Relaxed structures: Pm-3m ScPd3(100) on Pnma CaSnO3(010)

2 cells of ScPd3(100) on 1 of CaSnO3(010), with [01-1] along [001]; the film is strained by +1.3% and −1.8% in the plane and +0.4% along its normal. The learned potential PET-MAD placed the film on the substrate, for up to three pairs of terminations. DFT then relaxed up to 6 Å on each side of the interface, with the rest of the substrate held and the rest of the film rigid, and the same atoms of each slab alone.

The interface (10 Ca, 30 O, 18 Pd, 6 Sc and 10 Sn atoms), relaxed in r2SCAN+rVV10:
74
Lattice="5.5101 0 0 0 5.6828 0 0 0 43.2" pbc="T T F"
O 3.226 2.615 6.605
O 5.038 5.455 6.606
Ca 2.883 0.353 6.794
Ca 5.385 3.196 6.795
O 1.038 1.751 8.17
O 1.718 4.591 8.171
Sn 0.018 0.011 8.562
Sn 2.738 2.852 8.562
O 3.804 1.102 8.983
O 4.463 3.944 8.983
O 0.571 0.222 10.537
O 2.184 3.063 10.537
Ca 5.439 2.531 10.55
Ca 2.826 5.372 10.55
O 3.842 1.141 12.079
O 4.423 3.982 12.079
Sn 0 0 12.505
Sn 2.755 2.841 12.505
O 1.087 1.7 12.93
O 1.668 4.542 12.93
Ca 2.678 0.306 14.476
O 3.325 2.624 14.476
Ca 0.077 3.147 14.476
O 4.94 5.465 14.476
O 1.087 1.7 16.022
O 1.668 4.542 16.022
Sn 0 0 16.448
Sn 2.755 2.841 16.448
O 3.842 1.141 16.873
O 4.423 3.982 16.873
O 0.57 0.218 18.419
Ca 5.433 2.535 18.419
O 2.185 3.059 18.419
Ca 2.832 5.377 18.419
O 3.821 1.125 20.005
O 4.417 3.981 19.975
Sn 0.004 0.006 20.388
Sn 2.738 2.843 20.39
O 1.046 1.736 20.713
O 1.664 4.547 20.804
Ca 0.001 3.162 22.237
Ca 2.723 0.293 22.31
O 3.294 2.663 22.377
O 4.99 5.418 22.38
O 1.039 1.707 23.577
O 1.801 4.629 24.031
Sn 0.053 0.108 24.348
Sn 2.624 2.731 24.355
O 3.624 0.89 24.496
O 4.419 3.912 24.86
Sc 2.831 5.343 25.892
Sc 5.218 3.115 26.563
Pd 0.263 0.338 26.889
Pd 2.354 2.646 26.91
Pd 3.958 4.426 28.484
Pd 4.042 1.539 28.7
Pd 1.226 4.337 28.759
Pd 1.283 1.498 29.004
Pd 5.317 0.04 30.721
Pd 2.697 3.007 30.721
Sc 5.378 2.953 30.741
Sc 2.633 0.087 30.791
Pd 1.254 1.521 32.708
Pd 4.008 1.52 32.709
Pd 1.254 4.362 32.709
Pd 4.009 4.363 32.708
Sc 2.633 0.101 34.746
Pd 5.387 0.101 34.673
Pd 2.632 2.943 34.673
Sc 5.388 2.942 34.746
Pd 1.256 1.522 36.609
Pd 4.01 1.521 36.609
Pd 1.255 4.362 36.609
Pd 4.011 4.363 36.609

The strained slab of Pm-3m ScPd3(100) alone (18 Pd and 6 Sc atoms), relaxed in r2SCAN+rVV10:
24
Lattice="5.5101 0 0 0 5.6828 0 0 0 23.04" pbc="T T F"
Pd 5.396 0.082 6.608
Pd 2.641 2.923 6.608
Sc 2.641 0.081 6.712
Sc 5.396 2.923 6.712
Pd 1.263 1.502 8.543
Pd 4.018 1.502 8.543
Pd 1.263 4.344 8.543
Pd 4.018 4.344 8.543
Pd 5.396 0.081 10.541
Pd 2.641 2.923 10.541
Sc 2.64 0.082 10.578
Sc 5.396 2.923 10.578
Pd 1.263 1.503 12.512
Pd 4.018 1.501 12.512
Pd 1.263 4.343 12.512
Pd 4.018 4.344 12.512
Sc 2.642 0.082 14.55
Pd 5.396 0.083 14.476
Pd 2.641 2.924 14.476
Sc 5.397 2.924 14.55
Pd 1.265 1.503 16.412
Pd 4.019 1.502 16.412
Pd 1.264 4.344 16.412
Pd 4.02 4.345 16.412

The interface (10 Ca, 30 O, 18 Pd, 6 Sc and 10 Sn atoms), relaxed in r2SCAN+rVV10:
74
Lattice="5.5101 0 0 0 5.6828 0 0 0 44.8" pbc="T T F"
O 3.768 1.106 7.236
O 4.495 3.949 7.235
Sn 5.419 0.029 7.647
Sn 2.847 2.871 7.646
O 1.173 1.613 7.985
O 1.582 4.454 7.986
Ca 2.654 0.288 9.518
Ca 0.101 3.129 9.518
O 3.332 2.624 9.6
O 4.933 5.465 9.601
O 1.091 1.69 11.104
O 1.663 4.531 11.105
Sn 2.755 2.835 11.559
Sn 0 5.676 11.56
O 3.842 1.141 11.983
O 4.423 3.982 11.983
O 0.57 0.218 13.528
Ca 5.433 2.535 13.528
O 2.185 3.059 13.528
Ca 2.832 5.377 13.528
O 3.842 1.141 15.074
O 4.423 3.982 15.074
Sn 0 0 15.5
Sn 2.755 2.841 15.5
O 1.087 1.7 15.925
O 1.668 4.542 15.925
Ca 2.678 0.306 17.471
O 3.325 2.624 17.471
Ca 0.077 3.147 17.471
O 4.94 5.465 17.471
O 1.087 1.7 19.017
O 1.668 4.542 19.017
Sn 0 0 19.442
Sn 2.755 2.841 19.442
O 3.842 1.141 19.868
O 4.423 3.982 19.868
O 0.559 0.214 21.419
Ca 5.439 2.535 21.386
O 2.196 3.055 21.419
Ca 2.826 5.377 21.386
O 3.831 1.115 23.014
O 4.434 3.957 23.014
Sn 2.737 2.837 23.391
Sn 0.018 5.678 23.391
O 1.087 1.69 23.775
O 1.668 4.532 23.775
Ca 2.799 0.282 25.169
Ca 5.465 3.123 25.169
O 3.174 2.666 25.415
O 5.091 5.507 25.415
Sc 2.849 2.833 27.454
Sc 5.416 5.675 27.454
Pd 0.118 2.815 27.846
Pd 2.637 5.656 27.846
Pd 4.128 1.4 29.579
Pd 4.137 4.241 29.579
Pd 1.377 1.395 29.701
Pd 1.378 4.236 29.701
Sc 2.749 2.818 31.644
Pd 5.477 2.816 31.624
Sc 0.006 5.659 31.643
Pd 2.788 5.658 31.624
Pd 1.377 1.396 33.593
Pd 4.132 1.397 33.592
Pd 1.377 4.239 33.592
Pd 4.132 4.237 33.593
Pd 0.001 2.819 35.557
Sc 2.757 2.818 35.63
Sc 0.002 5.66 35.63
Pd 2.756 5.66 35.557
Pd 1.378 1.397 37.493
Pd 4.134 1.398 37.493
Pd 1.379 4.239 37.493
Pd 4.133 4.238 37.493
